Relaxed structures from a DFT study of C2H2 adsorbed on Al/Rh-terminated RhAl(110)

They can include metastable forms and reference structures, such as a clean host or a free molecule. Learned potentials proposed many of the starting structures, and made any amorphous part.

A slab (Al32C2H2Rh32), relaxed in rev-vdW-DF2 with the first 32 atoms held:
68
Lattice="10.3569 0 0 -3.4523 9.7646 0 0 0 22.5" pbc="T T F"
Rh 0.863 1.221 6
Al 3.452 1.221 6
Rh 6.042 1.221 6
Al 8.631 1.221 6
Al 0 3.662 6
Rh 2.589 3.662 6
Al 5.178 3.662 6
Rh 7.768 3.662 6
Rh -0.863 6.103 6
Al 1.726 6.103 6
Rh 4.315 6.103 6
Al 6.905 6.103 6
Al -1.726 8.544 6
Rh 0.863 8.544 6
Al 3.452 8.544 6
Rh 6.042 8.544 6
Al 0 0 8.114
Rh 2.589 0 8.114
Al 5.178 0 8.114
Rh 7.768 0 8.114
Rh -0.863 2.441 8.114
Al 1.726 2.441 8.114
Rh 4.315 2.441 8.114
Al 6.905 2.441 8.114
Al -1.726 4.882 8.114
Rh 0.863 4.882 8.114
Al 3.452 4.882 8.114
Rh 6.042 4.882 8.114
Rh -2.589 7.324 8.114
Al 0 7.324 8.114
Rh 2.589 7.324 8.114
Al 5.179 7.324 8.114
Rh 0.863 1.221 10.199
Al 3.453 1.221 10.246
Rh 6.042 1.221 10.186
Al 8.63 1.22 10.246
Rh 7.786 3.649 10.207
Al 0 3.663 10.246
Rh 2.589 3.662 10.191
Al 5.184 3.666 10.242
Rh -0.863 6.103 10.186
Al 1.729 6.109 10.242
Rh 4.315 6.103 10.19
Al 6.902 6.097 10.242
Al -1.726 8.543 10.246
Al 3.447 8.54 10.242
Rh 6.042 8.544 10.19
Rh 0.845 8.557 10.207
Rh 4.331 2.449 12.242
Rh 0.865 4.9 12.242
Rh 7.766 7.306 12.242
Rh 4.3 9.757 12.242
Rh 9.49 2.444 12.294
Rh 6.043 4.882 12.252
Rh 2.588 7.324 12.252
Rh -0.859 9.762 12.294
Al 6.905 2.448 12.443
Al 1.763 2.494 12.404
Al 3.462 4.896 12.447
Al 8.625 4.88 12.443
Al 0.006 7.326 12.443
Al 5.169 7.31 12.447
Al 6.868 9.712 12.404
Al 1.726 9.758 12.442
C 1.436 0.816 13.857
C 0.291 1.625 13.857
H 1.845 0.528 14.834
H -0.117 1.915 14.834

A slab (Al32C2H2Rh32), relaxed in rev-vdW-DF2 with the first 32 atoms held:
68
Lattice="10.3569 0 0 -3.4523 9.7646 0 0 0 22.5" pbc="T T F"
Rh 0.863 1.221 6
Al 3.452 1.221 6
Rh 6.042 1.221 6
Al 8.631 1.221 6
Al 0 3.662 6
Rh 2.589 3.662 6
Al 5.178 3.662 6
Rh 7.768 3.662 6
Rh -0.863 6.103 6
Al 1.726 6.103 6
Rh 4.315 6.103 6
Al 6.905 6.103 6
Al -1.726 8.544 6
Rh 0.863 8.544 6
Al 3.452 8.544 6
Rh 6.042 8.544 6
Al 0 0 8.114
Rh 2.589 0 8.114
Al 5.178 0 8.114
Rh 7.768 0 8.114
Rh -0.863 2.441 8.114
Al 1.726 2.441 8.114
Rh 4.315 2.441 8.114
Al 6.905 2.441 8.114
Al -1.726 4.882 8.114
Rh 0.863 4.882 8.114
Al 3.452 4.882 8.114
Rh 6.042 4.882 8.114
Rh -2.589 7.324 8.114
Al 0 7.324 8.114
Rh 2.589 7.324 8.114
Al 5.179 7.324 8.114
Rh 0.874 1.211 10.18
Al 3.452 1.221 10.25
Rh 6.03 1.23 10.18
Al 8.631 1.221 10.229
Al 0.013 3.653 10.24
Rh 2.602 3.655 10.18
Rh 7.746 3.675 10.215
Rh -0.883 6.119 10.215
Al 1.726 6.103 10.229
Rh 4.335 6.087 10.215
Al 6.905 6.103 10.223
Rh 6.064 8.531 10.215
Rh 0.85 8.551 10.18
Al 3.44 8.553 10.24
Al 5.174 3.656 10.258
Al -1.722 8.55 10.258
Rh 7.759 0.032 12.234
Rh 9.503 2.409 12.234
Rh 0.896 4.885 12.234
Rh 2.556 7.321 12.234
Rh 4.319 2.447 12.265
Rh 6.092 4.954 12.342
Rh 7.718 7.252 12.341
Rh -0.867 9.759 12.265
Al 1.719 2.446 12.427
Al 6.912 2.449 12.44
Al -1.602 4.794 12.401
Al 3.457 4.893 12.44
Al -0.005 7.313 12.44
Al 5.054 7.412 12.401
Al 1.733 9.76 12.427
Al 6.897 9.756 12.44
C 7.467 5.705 13.862
C 6.343 6.5 13.862
H 7.967 5.351 14.775
H 5.843 6.854 14.775
